Relaxed structures: P63/mmc Hf3Al3C5(0001) on Fm-3m Ca(111)

4 cells of Hf3Al3C5(0001) on 3 of Ca(111), with [2-1-10] along [1-21]; the film is strained by +2.7% and +2.7% in the plane and −1.4% along its normal. The learned potential PET-MAD placed the film on the substrate, for up to three pairs of terminations. DFT then relaxed up to 6 Å on each side of the interface, with the rest of the substrate held and the rest of the film rigid, and the same atoms of each slab alone.

The interface (12 Al, 20 C, 12 Ca and 12 Hf atoms), relaxed in r2SCAN+rVV10:
56
Lattice="0 6.8034 0 -5.892 -3.4017 0 0 0 38.4" pbc="T T F"
Ca -3.929 0.012 7.58
Ca -0.001 0.012 7.58
Ca -1.965 3.413 7.58
Ca -3.926 -2.265 10.722
Ca -5.89 1.136 10.722
Ca -1.962 1.136 10.722
Ca -3.896 2.294 13.918
Ca -0.021 2.262 13.91
Ca -1.932 5.635 13.913
Ca -3.904 -0.017 16.982
Ca -0.015 -0.001 17.094
Ca -1.908 3.372 17.376
C -3.827 -0.054 19.439
C -0.869 1.635 19.354
C -3.803 3.343 19.364
C -0.878 5.045 19.358
Al -5.765 -0.059 19.598
Al -2.846 1.614 19.596
Al -2.854 5.078 19.6
Al -5.766 3.335 19.79
Al -3.822 -0.056 21.446
Al -0.89 1.673 21.427
Al -3.769 3.342 21.431
Al -0.895 5.01 21.429
C -5.778 3.341 21.99
C -5.787 -0.06 22.063
C -2.832 1.641 22.066
C -2.836 5.046 22.065
Hf -4.796 -1.755 23.639
Hf -1.856 -0.056 23.639
Hf -4.796 1.644 23.639
Hf -1.85 3.344 23.655
C -3.816 -0.057 24.811
C -0.87 1.644 24.811
C -3.816 3.345 24.811
C -0.87 5.045 24.811
Hf -5.78 -0.058 26.151
Hf -2.834 1.643 26.151
Hf -5.78 3.344 26.151
Hf -2.834 5.045 26.151
C -4.799 -1.759 27.504
C -1.853 -0.058 27.504
C -4.799 1.642 27.504
C -1.853 3.343 27.504
Hf -3.817 -0.058 28.66
Hf -0.871 1.643 28.66
Hf -3.817 3.344 28.66
Hf -0.871 5.045 28.66
C -5.779 -0.055 30.4
C -2.833 1.646 30.4
C -5.779 3.347 30.4
C -2.833 5.048 30.4
Al -4.796 -1.755 30.812
Al -1.85 -0.055 30.812
Al -4.796 1.646 30.812
Al -1.85 3.347 30.812

The strained slab of P63/mmc Hf3Al3C5(0001) alone (12 Al, 20 C and 12 Hf atoms), relaxed in r2SCAN+rVV10:
44
Lattice="0 6.8034 0 -5.892 -3.4017 0 0 0 25.6" pbc="T T F"
Al -5.785 -0.058 6.963
Al -2.839 1.643 6.964
Al -5.785 3.343 6.963
Al -2.84 5.044 6.965
C -3.821 -0.058 7.148
C -0.875 1.643 7.148
C -3.822 3.343 7.148
C -0.876 5.044 7.149
Al -3.816 -0.057 9.108
Al -0.869 1.644 9.108
Al -3.816 3.345 9.108
Al -0.87 5.046 9.108
C -5.781 -0.057 9.997
C -2.834 1.643 9.998
C -5.781 3.345 9.998
C -2.834 5.046 9.998
Hf -4.795 -1.76 11.369
Hf -1.85 -0.058 11.368
Hf -4.796 1.642 11.368
Hf -1.849 3.343 11.368
C -3.816 -0.058 12.636
C -0.87 1.643 12.636
C -3.816 3.344 12.636
C -0.87 5.045 12.636
Hf -5.78 -0.059 13.976
Hf -2.834 1.642 13.976
Hf -5.78 3.343 13.976
Hf -2.834 5.044 13.976
C -4.799 -1.76 15.329
C -1.853 -0.06 15.329
C -4.799 1.641 15.329
C -1.853 3.342 15.329
Hf -3.817 -0.059 16.485
Hf -0.871 1.642 16.485
Hf -3.817 3.343 16.485
Hf -0.871 5.044 16.485
C -5.779 -0.056 18.225
C -2.833 1.645 18.225
C -5.779 3.346 18.225
C -2.833 5.046 18.225
Al -4.796 -1.756 18.637
Al -1.85 -0.055 18.637
Al -4.796 1.645 18.637
Al -1.85 3.346 18.637

The interface (12 Al, 20 C, 12 Ca and 12 Hf atoms), relaxed in r2SCAN+rVV10:
56
Lattice="0 6.8034 0 -5.892 -3.4017 0 0 0 38.4" pbc="T T F"
Ca -3.929 0.012 7.159
Ca -0.001 0.012 7.159
Ca -1.965 3.413 7.159
Ca -3.926 -2.265 10.301
Ca -5.89 1.136 10.301
Ca -1.962 1.136 10.301
Ca -3.924 2.237 13.51
Ca -0.003 2.233 13.522
Ca -1.954 5.635 13.45
Ca -3.837 -0.293 16.731
Ca -5.856 3.255 16.788
Ca -2.112 3.546 16.785
Al -4.32 4.217 19.341
Al -1.507 5.839 19.346
Al -4.432 0.89 19.421
Al -1.369 2.39 19.436
C -5.327 -0.898 20.216
C -2.439 0.768 20.217
C -5.397 2.535 20.177
C -2.385 4.123 20.179
Hf -3.41 -0.892 21.639
Hf -0.433 0.755 21.637
Hf -3.379 2.497 21.651
Hf -0.461 4.182 21.651
C -4.377 0.785 22.893
C -1.431 2.487 22.895
C -4.375 4.183 22.892
C -1.429 5.884 22.893
Hf -5.361 -0.92 24.235
Hf -2.408 0.785 24.235
Hf -5.354 2.48 24.234
Hf -2.414 4.191 24.234
C -3.393 -0.918 25.56
C -0.448 0.783 25.56
C -3.393 2.484 25.56
C -0.448 4.185 25.56
Hf -4.376 0.783 26.832
Hf -1.43 2.484 26.832
Hf -4.376 4.185 26.832
Hf -1.43 5.886 26.832
C -5.359 -0.917 28.202
C -2.413 0.784 28.202
C -5.359 2.485 28.202
C -2.413 4.186 28.202
Al -3.394 -0.916 29.093
Al -0.448 0.784 29.093
Al -3.394 2.485 29.093
Al -0.448 4.186 29.093
C -3.4 -0.918 31.053
C -0.454 0.783 31.053
C -3.4 2.484 31.053
C -0.454 4.185 31.053
Al -5.364 -0.918 31.239
Al -2.418 0.783 31.239
Al -5.364 2.484 31.239
Al -2.418 4.185 31.239

The strained slab of P63/mmc Hf3Al3C5(0001) alone (12 Al, 20 C and 12 Hf atoms), relaxed in r2SCAN+rVV10:
44
Lattice="0 6.8034 0 -5.892 -3.4017 0 0 0 25.6" pbc="T T F"
Al -4.373 0.772 6.92
Al -1.427 2.473 6.921
Al -4.373 4.174 6.92
Al -1.427 5.875 6.92
C -5.355 -0.929 7.437
C -2.409 0.772 7.436
C -5.355 2.473 7.436
C -2.409 4.174 7.436
Hf -3.39 -0.928 9.116
Hf -0.444 0.773 9.116
Hf -3.39 2.474 9.116
Hf -0.444 4.174 9.116
C -4.372 0.772 10.264
C -1.427 2.473 10.264
C -4.372 4.174 10.264
C -1.427 5.875 10.264
Hf -5.355 -0.929 11.64
Hf -2.409 0.772 11.64
Hf -5.355 2.473 11.64
Hf -2.409 4.174 11.64
C -3.39 -0.928 12.951
C -0.444 0.773 12.951
C -3.39 2.474 12.951
C -0.444 4.175 12.951
Hf -4.373 0.772 14.223
Hf -1.427 2.473 14.223
Hf -4.373 4.174 14.223
Hf -1.427 5.875 14.223
C -5.356 -0.927 15.593
C -2.41 0.774 15.593
C -5.356 2.475 15.593
C -2.41 4.175 15.593
Al -3.39 -0.927 16.484
Al -0.445 0.774 16.484
Al -3.39 2.475 16.484
Al -0.445 4.176 16.484
C -3.397 -0.928 18.444
C -0.451 0.773 18.444
C -3.397 2.474 18.444
C -0.451 4.174 18.444
Al -5.36 -0.928 18.629
Al -2.414 0.773 18.629
Al -5.36 2.474 18.629
Al -2.414 4.175 18.629
